Relaxed structures from a DFT study of Sc in place of Al paired with a vacancy of N at the 180° domain wall on (10-10) in wurtzite AlN

They can include metastable forms and reference structures, such as a clean host or a free molecule. Learned potentials proposed many of the starting structures, and made any amorphous part.

The defect with the wall at one place (Al107N107Sc, charge +1), relaxed in r2SCAN+rVV10:
215
Lattice="9.9454 0 0 0 9.3111 0 -0.0006 1.5534 24.2525" pbc="T T T"
N 2.709 2.242 0.942
N 7.681 2.242 0.944
N 2.71 5.346 0.945
N 7.678 5.346 0.948
N 2.709 8.45 0.942
N 7.681 8.45 0.944
Al 4.629 2.242 0.955
Al 9.601 2.242 0.958
Al 4.63 5.346 0.958
Al 9.598 5.346 0.965
Al 4.629 8.45 0.955
Al 9.601 8.45 0.958
N 0.24 0.691 1.816
Al 2.127 0.691 1.808
N 5.212 0.691 1.814
Al 7.099 0.691 1.809
N 0.24 3.793 1.818
Al 2.127 3.794 1.809
N 5.212 3.793 1.816
Al 7.098 3.793 1.811
N 0.24 6.899 1.818
Al 2.127 6.898 1.809
N 5.212 6.899 1.816
Al 7.098 6.899 1.811
N 2.72 0.691 3.602
Al 4.615 0.691 3.612
N 7.692 0.691 3.603
Al 9.588 0.691 3.613
N 2.72 3.794 3.603
Al 4.615 3.794 3.613
N 7.692 3.794 3.604
Al 9.588 3.793 3.614
N 2.72 6.898 3.603
Al 4.615 6.898 3.613
N 7.692 6.898 3.604
Al 9.588 6.899 3.614
N 0.234 2.242 4.497
Al 2.129 2.242 4.49
N 5.206 2.242 4.497
Al 7.101 2.242 4.491
N 0.233 5.346 4.496
Al 2.129 5.346 4.489
N 5.206 5.346 4.496
Al 7.101 5.346 4.49
N 0.234 8.451 4.496
Al 2.129 8.45 4.489
N 5.206 8.45 4.497
Al 7.102 8.45 4.49
N 2.727 2.243 6.284
Al 4.614 2.242 6.294
N 7.699 2.242 6.286
Al 9.586 2.242 6.293
N 2.728 5.346 6.283
Al 4.614 5.346 6.293
N 7.699 5.346 6.285
Al 9.586 5.346 6.291
N 2.728 8.451 6.283
Al 4.614 8.451 6.293
N 7.699 8.45 6.285
Al 9.586 8.451 6.292
Al 2.143 0.691 7.146
Al 7.115 0.691 7.148
Al 2.143 3.794 7.146
Al 7.115 3.794 7.147
N 0.225 6.898 7.149
Al 2.144 6.898 7.143
Al 7.115 6.898 7.146
N 0.224 0.691 7.154
N 5.196 0.691 7.157
N 0.224 3.795 7.153
N 5.196 3.794 7.157
N 5.195 6.898 7.155
Al 0.321 0.69 9.024
N 2.241 0.691 9.028
Al 5.293 0.691 9.029
N 7.212 0.691 9.03
Al 0.321 3.795 9.024
N 2.24 3.795 9.028
Al 5.294 3.795 9.028
N 7.212 3.795 9.03
Al 0.322 6.898 9.018
N 2.241 6.898 9.024
Al 5.293 6.898 9.026
N 7.211 6.898 9.027
Al 2.824 2.243 9.88
N 4.711 2.243 9.902
Al 7.797 2.243 9.881
N 9.683 2.243 9.894
Al 2.825 5.348 9.879
N 4.711 5.347 9.9
Al 7.796 5.348 9.88
N 9.682 5.35 9.891
Al 2.824 8.449 9.879
N 4.711 8.45 9.9
Al 7.796 8.448 9.88
N 9.682 8.446 9.891
Al 0.34 2.243 11.675
N 2.235 2.243 11.688
Al 5.312 2.243 11.685
N 7.208 2.243 11.693
N 2.236 5.35 11.686
Al 5.311 5.35 11.683
N 7.205 5.349 11.688
Al 0.342 5.356 11.669
Al 0.342 8.441 11.669
N 2.236 8.447 11.686
Al 5.311 8.447 11.683
N 7.205 8.447 11.688
Al 2.825 3.798 12.564
N 4.722 3.796 12.583
Al 7.8 3.8 12.559
N 9.694 3.808 12.554
Al 2.824 6.899 12.575
N 4.722 6.899 12.588
Al 7.796 6.899 12.573
N 9.695 6.899 12.583
Al 2.825 9.999 12.564
N 4.722 10.001 12.583
Al 7.8 9.996 12.559
N 9.694 9.989 12.554
Al 0.343 3.817 14.324
Al 0.343 9.98 14.324
N 2.241 3.796 14.372
Al 5.314 3.814 14.36
N 7.204 3.807 14.377
Al 0.343 6.899 14.365
N 2.238 6.899 14.378
Al 5.312 6.899 14.37
N 7.212 6.899 14.379
N 2.241 10.001 14.372
Al 5.314 9.983 14.36
N 7.204 9.99 14.377
N 9.657 2.243 15.127
Al 2.848 2.243 15.229
Al 7.798 2.243 15.189
N 4.76 2.243 15.251
Al 2.825 5.35 15.269
N 4.722 5.347 15.277
N 9.704 5.344 15.276
Al 7.807 5.353 15.267
Al 2.825 8.448 15.269
N 4.722 8.45 15.277
Al 7.807 8.445 15.267
N 9.704 8.453 15.276
Sc 0.331 2.243 17.066
N 2.425 2.243 17.068
Al 5.079 2.243 17.07
N 2.243 5.348 17.07
N 7.205 5.349 17.059
Al 0.344 5.379 17.072
Al 5.314 5.363 17.06
Al 0.344 8.418 17.072
N 2.243 8.45 17.07
Al 5.315 8.434 17.06
N 7.205 8.448 17.059
Al 2.849 3.829 17.992
N 4.759 3.817 17.983
Al 7.794 3.853 18.007
N 9.655 3.912 18.044
Al 2.829 6.899 17.976
N 4.726 6.899 17.97
Al 7.807 6.899 17.976
N 9.697 6.899 17.976
Al 7.794 9.945 18.007
N 9.655 9.886 18.044
Al 2.849 9.969 17.992
N 4.759 9.981 17.983
Al 0.339 3.82 19.814
N 2.239 3.799 19.765
Al 5.312 3.797 19.794
N 7.204 3.79 19.771
Al 0.337 6.899 19.78
N 2.237 6.899 19.762
Al 5.311 6.899 19.771
N 7.212 6.899 19.758
Al 0.339 9.978 19.814
N 2.239 9.999 19.765
Al 5.312 10.001 19.794
N 7.204 10.008 19.771
Al 2.825 2.244 20.666
N 4.719 2.244 20.66
Al 7.807 2.244 20.672
N 9.7 2.244 20.662
Al 2.828 5.354 20.671
N 4.723 5.35 20.662
Al 7.804 5.356 20.674
N 9.694 5.361 20.69
Al 2.828 8.444 20.671
N 4.723 8.448 20.662
Al 7.804 8.442 20.674
N 9.694 8.437 20.69
N 2.226 2.244 22.448
N 7.199 2.244 22.448
Al 0.34 2.244 22.478
Al 5.31 2.244 22.472
N 2.228 5.348 22.453
Al 5.31 5.349 22.473
N 7.197 5.348 22.451
Al 0.34 5.353 22.488
Al 0.34 8.445 22.488
N 2.228 8.45 22.453
Al 5.31 8.449 22.473
N 7.197 8.45 22.451
Al 2.809 3.795 23.325
N 4.728 3.795 23.322
Al 7.781 3.796 23.327
N 9.7 3.795 23.327
Al 2.81 6.899 23.329
N 4.728 6.899 23.326
Al 7.781 6.899 23.331
N 9.699 6.899 23.34
Al 2.809 10.003 23.325
N 4.728 10.003 23.322
Al 7.781 10.002 23.327
N 9.7 10.003 23.327

The defect with the wall at one place (Al107N107Sc, charge +1), relaxed in r2SCAN+rVV10:
215
Lattice="9.9454 0 0 0 9.3111 0 -0.0006 1.5534 24.2525" pbc="T T T"
N 2.73 2.242 0.937
Al 4.648 2.242 0.939
N 7.701 2.242 0.939
Al 9.62 2.242 0.931
N 2.729 5.346 0.94
Al 4.648 5.346 0.94
N 7.701 5.345 0.941
Al 9.621 5.345 0.936
N 2.729 8.449 0.94
Al 4.647 8.449 0.94
N 7.701 8.449 0.941
Al 9.621 8.45 0.936
N 0.258 0.693 1.803
Al 2.146 0.691 1.791
N 5.231 0.69 1.813
Al 7.117 0.691 1.793
N 0.258 3.791 1.803
Al 2.146 3.792 1.791
N 5.231 3.794 1.813
Al 7.117 3.793 1.793
N 0.258 6.897 1.806
Al 2.145 6.897 1.792
N 5.23 6.897 1.815
Al 7.118 6.897 1.793
N 2.736 0.692 3.598
Al 4.629 0.692 3.597
N 7.706 0.691 3.604
Al 9.602 0.698 3.583
N 2.736 3.792 3.598
Al 4.629 3.792 3.597
N 7.706 3.793 3.604
Al 9.602 3.786 3.584
N 2.733 6.898 3.601
Al 4.627 6.898 3.598
N 7.708 6.898 3.604
Al 9.605 6.898 3.588
N 0.246 2.242 4.494
Al 2.147 2.242 4.484
N 5.219 2.242 4.499
Al 7.116 2.242 4.487
N 0.245 5.334 4.47
Al 2.144 5.342 4.477
N 5.222 5.346 4.5
Al 7.116 5.344 4.476
N 5.222 8.449 4.5
N 0.245 8.461 4.47
Al 2.144 8.454 4.477
Al 7.116 8.451 4.476
Al 9.61 5.328 6.242
Al 9.61 8.467 6.243
N 2.727 2.242 6.288
Al 4.624 2.242 6.28
N 7.705 2.242 6.292
Al 9.604 2.242 6.278
N 2.732 5.337 6.281
Al 4.618 5.33 6.276
N 7.704 5.351 6.302
N 7.704 8.444 6.302
N 2.732 8.459 6.281
Al 4.618 8.465 6.276
N 0.273 6.898 7.057
Al 2.156 6.898 7.147
Al 7.054 6.898 7.118
N 0.238 0.688 7.186
Al 2.14 0.693 7.18
N 5.217 0.692 7.186
Al 7.109 0.696 7.177
N 0.238 3.796 7.186
Al 2.141 3.791 7.179
N 5.217 3.793 7.186
Al 7.109 3.789 7.177
N 5.19 6.898 7.192
N 2.732 0.698 8.974
Al 4.618 0.703 8.97
N 7.7 0.677 8.976
Al 9.608 0.718 8.981
N 2.732 3.787 8.974
Al 4.618 3.782 8.969
N 7.7 3.808 8.976
Al 9.607 3.767 8.981
N 2.677 6.898 8.977
Al 4.588 6.898 8.979
Sc 9.602 6.898 8.976
N 0.239 2.243 9.883
Al 2.138 2.243 9.881
N 5.22 2.243 9.875
Al 7.11 2.243 9.885
N 0.272 5.244 9.942
Al 2.156 5.32 9.895
Al 7.055 5.301 9.906
N 5.19 5.351 9.874
N 5.19 8.445 9.874
Al 2.156 8.477 9.895
Al 7.055 8.495 9.906
N 0.272 8.552 9.942
N 2.728 2.243 11.668
Al 4.626 2.243 11.677
N 7.706 2.243 11.665
Al 9.608 2.243 11.687
N 2.733 5.345 11.68
Al 4.62 5.347 11.694
Al 9.611 5.325 11.714
N 7.703 5.354 11.656
Al 4.62 8.45 11.694
N 7.704 8.443 11.656
N 2.733 8.452 11.681
Al 9.611 8.472 11.714
N 0.244 3.782 12.593
Al 2.139 3.79 12.578
N 5.22 3.794 12.563
Al 7.111 3.787 12.573
N 0.241 6.898 12.569
Al 2.139 6.898 12.574
N 5.22 6.898 12.566
Al 7.109 6.898 12.574
N 0.244 10.014 12.593
Al 2.139 10.007 12.578
N 5.221 10.002 12.563
Al 7.112 10.009 12.573
N 2.743 3.793 14.359
Al 4.63 3.794 14.376
N 7.713 3.796 14.352
Al 9.602 3.79 14.392
N 2.74 6.898 14.357
Al 4.627 6.898 14.378
N 7.715 6.898 14.351
Al 9.603 6.898 14.383
N 2.743 10.004 14.359
Al 4.63 10.003 14.376
N 7.713 10.001 14.352
Al 9.602 10.007 14.392
N 0.239 2.243 15.245
Al 2.159 2.243 15.237
N 5.215 2.243 15.227
Al 7.131 2.243 15.231
N 0.239 5.347 15.234
Al 2.16 5.346 15.233
N 5.213 5.346 15.227
Al 7.131 5.347 15.231
N 0.239 8.45 15.234
Al 7.131 8.45 15.231
Al 2.16 8.451 15.233
N 5.213 8.45 15.227
Al 0.342 2.243 17.124
N 2.262 2.243 17.107
Al 5.312 2.243 17.113
N 7.233 2.243 17.101
Al 0.341 5.347 17.118
N 2.26 5.347 17.103
Al 5.312 5.347 17.113
N 7.233 5.347 17.1
Al 0.341 8.45 17.118
N 2.26 8.45 17.103
Al 5.312 8.45 17.113
N 7.233 8.45 17.1
Al 2.843 3.795 17.97
N 4.73 3.795 17.974
Al 7.814 3.795 17.968
N 9.701 3.796 17.978
Al 2.842 6.899 17.969
N 4.729 6.899 17.974
Al 7.814 6.899 17.968
N 9.701 6.899 17.976
Al 2.843 10.002 17.97
N 4.73 10.002 17.974
Al 7.814 10.002 17.968
N 9.701 10.001 17.978
Al 0.353 3.796 19.775
N 2.249 3.795 19.764
Al 5.326 3.795 19.773
N 7.221 3.795 19.763
Al 0.353 6.899 19.774
N 2.249 6.899 19.764
Al 5.326 6.899 19.772
N 7.221 6.899 19.762
Al 0.353 10.001 19.775
N 2.249 10.002 19.764
Al 5.326 10.002 19.773
N 7.221 10.002 19.763
Al 2.839 2.243 20.652
N 4.735 2.243 20.658
Al 7.812 2.243 20.651
N 9.708 2.243 20.658
Al 2.839 5.347 20.652
N 4.735 5.347 20.658
Al 7.812 5.347 20.651
N 9.707 5.348 20.658
Al 2.839 8.45 20.652
N 4.735 8.45 20.658
Al 7.812 8.45 20.651
N 9.707 8.45 20.659
N 2.242 2.243 22.447
N 7.214 2.243 22.446
N 2.242 5.347 22.447
N 7.214 5.348 22.446
N 2.242 8.45 22.447
N 7.214 8.451 22.447
Al 0.355 2.243 22.454
Al 5.327 2.243 22.455
Al 0.355 5.347 22.454
Al 5.327 5.347 22.455
Al 0.355 8.45 22.456
Al 5.327 8.451 22.456
Al 2.827 3.795 23.309
N 4.747 3.795 23.319
Al 7.797 3.795 23.308
N 9.716 3.795 23.314
Al 2.826 6.899 23.31
N 4.746 6.899 23.32
Al 7.798 6.899 23.309
N 9.717 6.899 23.317
Al 2.826 10.002 23.31
N 4.746 10.002 23.32
Al 7.798 10.002 23.309
N 9.717 10.003 23.317

The defect with the wall at one place (Al107N107Sc, charge +1), relaxed in r2SCAN+rVV10:
215
Lattice="9.9454 0 0 0 9.3111 0 -0.0006 1.5534 24.2525" pbc="T T T"
N 2.716 2.241 0.937
Al 4.635 2.242 0.94
N 7.688 2.241 0.938
Al 9.607 2.241 0.939
N 2.716 5.346 0.937
Al 4.635 5.346 0.94
N 7.688 5.346 0.938
Al 9.607 5.346 0.939
N 2.716 8.449 0.938
Al 4.635 8.449 0.941
N 7.688 8.449 0.939
Al 9.607 8.449 0.941
N 0.246 0.69 1.807
Al 2.133 0.69 1.794
N 5.219 0.69 1.809
Al 7.105 0.69 1.795
N 0.247 3.794 1.803
Al 2.133 3.794 1.791
N 5.219 3.794 1.807
Al 7.105 3.794 1.792
N 0.246 6.897 1.807
Al 2.133 6.897 1.794
N 5.219 6.897 1.81
Al 7.105 6.898 1.795
N 2.726 0.691 3.597
Al 4.621 0.691 3.598
N 7.698 0.691 3.599
Al 9.594 0.691 3.595
N 2.727 3.794 3.593
Al 4.621 3.794 3.595
N 7.698 3.794 3.595
Al 9.593 3.794 3.589
N 2.726 6.897 3.597
Al 4.621 6.897 3.598
N 7.698 6.898 3.599
Al 9.594 6.897 3.595
N 0.239 2.246 4.482
Al 2.135 2.244 4.473
N 5.212 2.243 4.491
Al 7.106 2.244 4.474
N 0.239 5.342 4.482
Al 2.135 5.344 4.473
N 5.212 5.345 4.491
Al 7.106 5.344 4.474
N 0.238 8.45 4.486
Al 2.133 8.45 4.472
N 5.214 8.45 4.492
Al 7.109 8.45 4.477
N 2.734 2.248 6.275
Al 4.618 2.248 6.278
N 7.703 2.245 6.279
Al 9.591 2.25 6.268
N 2.734 5.341 6.275
Al 4.618 5.341 6.278
N 7.703 5.344 6.28
Al 9.591 5.339 6.268
N 2.735 8.45 6.275
Al 4.619 8.45 6.278
N 7.705 8.45 6.288
Al 9.595 8.45 6.276
N 0.238 0.702 7.121
Al 2.155 0.694 7.123
Al 7.112 0.696 7.127
Al 2.146 3.794 7.138
Al 7.119 3.794 7.141
N 0.238 6.886 7.121
Al 2.155 6.895 7.123
Al 7.111 6.893 7.127
N 5.196 0.693 7.151
N 0.225 3.794 7.152
N 5.2 3.794 7.157
N 5.196 6.896 7.151
Al 0.326 0.716 8.976
N 2.246 0.692 9.018
Al 5.291 0.71 9.016
N 7.199 0.707 9.03
Al 0.324 3.795 9.021
N 2.24 3.795 9.027
Al 5.293 3.795 9.025
N 7.216 3.795 9.031
Al 0.326 6.873 8.977
N 2.246 6.897 9.018
Al 5.291 6.879 9.016
N 7.199 6.882 9.03
N 9.642 8.45 9.74
Al 7.8 8.45 9.776
Al 2.845 8.45 9.849
Al 2.821 2.245 9.887
N 4.708 2.244 9.906
Al 7.803 2.25 9.888
N 9.69 2.239 9.905
Al 2.821 5.343 9.887
N 4.708 5.345 9.906
Al 7.803 5.34 9.888
N 9.69 5.35 9.905
N 4.744 8.45 9.88
N 2.238 2.243 11.695
N 7.2 2.245 11.685
Al 0.342 2.274 11.702
Al 5.311 2.259 11.691
Al 0.342 5.315 11.702
N 2.237 5.346 11.695
Al 5.311 5.33 11.691
N 7.2 5.344 11.685
Sc 0.325 8.45 11.687
N 2.411 8.45 11.692
Al 5.102 8.45 11.7
Al 2.823 3.795 12.599
N 4.721 3.795 12.595
Al 7.801 3.795 12.601
N 9.693 3.795 12.6
Al 7.785 6.843 12.632
Al 2.843 6.868 12.614
N 4.755 6.878 12.607
Al 2.843 10.032 12.614
N 4.755 10.022 12.607
Al 7.785 10.057 12.632
N 9.649 6.785 12.667
N 9.649 10.116 12.667
Al 0.336 3.795 14.404
N 2.235 3.795 14.387
Al 5.309 3.795 14.396
N 7.209 3.795 14.384
Al 0.338 6.874 14.436
N 2.237 6.895 14.388
Al 5.311 6.896 14.417
N 7.2 6.903 14.398
Al 0.338 10.026 14.436
N 2.237 10.006 14.388
Al 5.311 10.004 14.417
N 7.2 9.997 14.398
Al 2.823 2.249 15.3
N 4.721 2.246 15.287
Al 7.799 2.251 15.304
N 9.692 2.256 15.313
Al 2.823 5.34 15.3
N 4.721 5.344 15.287
Al 7.799 5.338 15.304
N 9.692 5.333 15.313
Al 2.82 8.45 15.296
N 4.716 8.45 15.285
Al 7.802 8.45 15.302
N 9.698 8.45 15.287
Al 0.338 2.249 17.104
N 2.235 2.244 17.081
Al 5.307 2.245 17.09
N 7.204 2.244 17.079
Al 0.338 5.341 17.104
N 2.235 5.346 17.081
Al 5.307 5.345 17.09
N 7.204 5.346 17.079
Al 0.337 8.45 17.095
N 2.233 8.45 17.077
Al 5.307 8.45 17.089
N 7.206 8.45 17.077
Al 2.824 3.795 17.985
N 4.719 3.795 17.975
Al 7.794 3.795 17.985
N 9.69 3.795 17.988
Al 2.823 6.899 17.981
N 4.72 6.899 17.972
Al 7.795 6.898 17.982
N 9.692 6.899 17.976
Al 2.823 10.002 17.981
N 4.72 10.002 17.972
Al 7.795 10.003 17.982
N 9.692 10.002 17.976
Al 0.335 3.795 19.782
N 2.233 3.795 19.768
Al 5.306 3.795 19.774
N 7.204 3.795 19.767
Al 0.334 6.899 19.775
N 2.233 6.899 19.765
Al 5.307 6.899 19.772
N 7.205 6.899 19.765
Al 0.334 10.002 19.775
N 2.233 10.002 19.764
Al 5.307 10.002 19.772
N 7.205 10.002 19.765
Al 2.825 2.242 20.659
N 4.719 2.242 20.658
Al 7.797 2.243 20.659
N 9.692 2.242 20.662
Al 2.825 5.348 20.659
N 4.719 5.348 20.658
Al 7.797 5.347 20.659
N 9.692 5.348 20.662
Al 2.825 8.451 20.658
N 4.719 8.451 20.657
Al 7.797 8.451 20.658
N 9.692 8.451 20.66
N 2.226 2.243 22.447
N 7.199 2.243 22.448
N 2.226 5.347 22.448
N 7.199 5.347 22.448
N 2.226 8.451 22.447
N 7.199 8.451 22.447
Al 0.339 2.242 22.46
Al 5.312 2.243 22.459
Al 0.339 5.348 22.46
Al 5.312 5.347 22.459
Al 0.339 8.451 22.459
Al 5.312 8.451 22.458
Al 2.811 3.795 23.313
N 4.73 3.795 23.317
Al 7.783 3.795 23.313
N 9.702 3.795 23.317
Al 2.811 6.899 23.313
N 4.73 6.899 23.317
Al 7.783 6.899 23.313
N 9.702 6.9 23.317
Al 2.811 10.002 23.314
N 4.73 10.002 23.318
Al 7.783 10.002 23.314
N 9.702 10.002 23.318

The defect with the wall at one place (Al107N107Sc, charge +1), relaxed in r2SCAN+rVV10:
215
Lattice="9.9454 0 0 0 9.3111 0 -0.0006 1.5534 24.2525" pbc="T T T"
N 2.72 2.241 0.938
Al 4.639 2.242 0.94
N 7.692 2.242 0.94
Al 9.611 2.241 0.94
N 2.72 5.346 0.938
Al 4.639 5.345 0.94
N 7.691 5.345 0.94
Al 9.611 5.346 0.94
N 2.72 8.449 0.938
Al 4.639 8.449 0.94
N 7.691 8.449 0.94
Al 9.611 8.449 0.941
N 0.251 0.69 1.807
Al 2.138 0.69 1.795
N 5.224 0.69 1.809
Al 7.111 0.69 1.798
N 0.251 3.794 1.804
Al 2.138 3.794 1.793
N 5.224 3.793 1.809
Al 7.11 3.793 1.798
N 0.251 6.897 1.807
Al 2.138 6.897 1.795
N 5.224 6.897 1.809
Al 7.111 6.897 1.798
N 2.734 0.69 3.596
Al 4.628 0.69 3.597
N 7.706 0.69 3.6
Al 9.601 0.691 3.595
N 2.734 3.794 3.593
Al 4.628 3.794 3.597
N 7.705 3.794 3.602
Al 9.599 3.794 3.591
N 2.734 6.897 3.597
Al 4.628 6.897 3.597
N 7.706 6.897 3.6
Al 9.601 6.897 3.595
N 0.248 2.245 4.484
Al 2.146 2.244 4.477
N 5.221 2.241 4.492
Al 7.118 2.241 4.486
N 0.248 5.342 4.484
Al 2.146 5.343 4.477
N 5.221 5.346 4.492
Al 7.118 5.346 4.486
N 0.249 8.449 4.486
Al 2.146 8.449 4.478
N 5.221 8.449 4.492
Al 7.12 8.449 4.485
N 2.739 2.246 6.277
Al 4.636 2.244 6.276
N 7.706 2.24 6.292
Al 9.604 2.249 6.266
N 2.739 5.342 6.277
Al 4.636 5.344 6.276
N 7.706 5.348 6.292
Al 9.604 5.338 6.266
N 2.735 8.449 6.282
Al 4.634 8.449 6.274
N 7.714 8.449 6.287
Al 9.611 8.449 6.269
Al 2.144 0.698 7.148
Al 2.144 6.89 7.148
N 0.248 0.702 7.156
N 5.23 0.686 7.178
Al 7.122 0.683 7.17
N 0.248 3.794 7.176
Al 2.144 3.794 7.16
N 5.219 3.794 7.182
Al 7.113 3.794 7.169
N 0.248 6.886 7.156
N 5.23 6.901 7.178
Al 7.122 6.905 7.17
N 2.765 0.706 8.948
Al 9.602 0.702 8.935
N 2.765 6.882 8.948
Al 9.602 6.886 8.935
Al 4.649 0.709 8.956
N 7.709 0.674 8.995
N 2.735 3.794 8.967
Al 4.622 3.794 8.968
N 7.713 3.794 8.973
Al 9.6 3.794 8.964
Al 4.649 6.879 8.956
N 7.709 6.913 8.995
N 0.304 8.45 9.713
Al 2.192 8.45 9.746
N 0.231 2.238 9.841
Al 2.152 2.243 9.825
N 5.208 2.246 9.842
Al 7.126 2.245 9.832
Al 2.152 5.345 9.825
N 5.208 5.342 9.842
Al 7.126 5.343 9.832
N 0.231 5.35 9.841
N 5.222 8.45 9.887
Al 7.126 8.45 9.905
N 2.539 8.45 11.649
Al 4.629 8.45 11.635
Al 5.297 2.248 11.714
N 7.208 2.236 11.714
Al 0.316 2.283 11.72
N 2.232 2.257 11.711
Al 0.316 5.306 11.72
N 2.232 5.332 11.711
Al 5.297 5.341 11.714
N 7.208 5.353 11.714
Sc 0.306 8.45 11.73
Al 2.826 3.794 12.591
N 4.712 3.794 12.589
Al 7.793 3.794 12.594
N 9.672 3.794 12.604
Al 2.811 6.816 12.635
N 4.705 6.873 12.601
Al 7.798 6.87 12.606
N 4.705 10.026 12.601
Al 7.798 10.03 12.606
Al 2.811 10.084 12.635
N 9.66 0.816 12.678
N 9.66 6.773 12.678
Al 0.326 3.794 14.407
N 2.227 3.794 14.384
Al 5.302 3.794 14.394
N 7.198 3.794 14.381
N 2.215 6.896 14.398
Al 5.302 6.904 14.395
N 7.193 6.909 14.377
N 2.215 10.004 14.398
Al 5.302 9.996 14.395
N 7.192 9.991 14.377
Al 0.321 6.869 14.451
Al 0.321 10.031 14.451
N 4.713 2.24 15.278
Al 7.784 2.248 15.293
Al 2.816 2.251 15.303
N 9.679 2.26 15.318
Al 2.816 5.338 15.303
N 4.713 5.349 15.278
Al 7.784 5.341 15.293
N 9.679 5.329 15.318
Al 2.811 8.45 15.298
N 4.706 8.45 15.277
Al 7.786 8.45 15.293
N 9.684 8.45 15.289
Al 0.328 2.25 17.107
N 2.226 2.244 17.081
Al 5.3 2.242 17.083
N 7.196 2.241 17.073
Al 0.328 5.339 17.107
N 2.226 5.345 17.081
Al 5.3 5.347 17.083
N 7.196 5.348 17.073
Al 0.327 8.45 17.097
N 2.224 8.45 17.078
Al 5.299 8.45 17.083
N 7.197 8.45 17.072
Al 2.818 3.795 17.985
N 4.714 3.795 17.969
Al 7.786 3.795 17.979
N 9.682 3.795 17.991
Al 2.816 6.898 17.981
N 4.712 6.899 17.968
Al 7.787 6.898 17.978
N 9.684 6.898 17.977
Al 2.816 10.002 17.981
N 4.712 10.001 17.968
Al 7.787 10.002 17.978
N 9.684 10.002 17.977
Al 0.33 3.795 19.782
N 2.229 3.795 19.768
Al 5.302 3.795 19.77
N 7.199 3.795 19.764
Al 0.33 6.899 19.776
N 2.228 6.899 19.765
Al 5.303 6.899 19.769
N 7.201 6.899 19.762
Al 0.33 10.002 19.776
N 2.228 10.002 19.764
Al 5.303 10.002 19.769
N 7.201 10.002 19.762
Al 2.822 2.242 20.659
N 4.716 2.242 20.656
Al 7.794 2.243 20.657
N 9.688 2.241 20.662
Al 2.822 5.347 20.659
N 4.716 5.347 20.656
Al 7.794 5.347 20.657
N 9.688 5.348 20.662
Al 2.822 8.45 20.658
N 4.716 8.45 20.656
Al 7.794 8.45 20.657
N 9.688 8.45 20.66
N 2.226 2.243 22.448
N 7.198 2.243 22.447
N 2.226 5.347 22.448
N 7.198 5.347 22.447
N 2.226 8.451 22.447
N 7.199 8.45 22.447
Al 0.339 2.242 22.46
Al 5.312 2.243 22.457
Al 0.339 5.348 22.461
Al 5.312 5.347 22.457
Al 0.339 8.45 22.459
Al 5.312 8.45 22.456
Al 2.812 3.795 23.313
N 4.731 3.795 23.316
Al 7.783 3.795 23.314
N 9.703 3.795 23.317
Al 2.812 6.899 23.313
N 4.731 6.899 23.316
Al 7.783 6.899 23.314
N 9.703 6.899 23.317
Al 2.812 10.002 23.314
N 4.731 10.002 23.316
Al 7.784 10.002 23.314
N 9.703 10.002 23.318
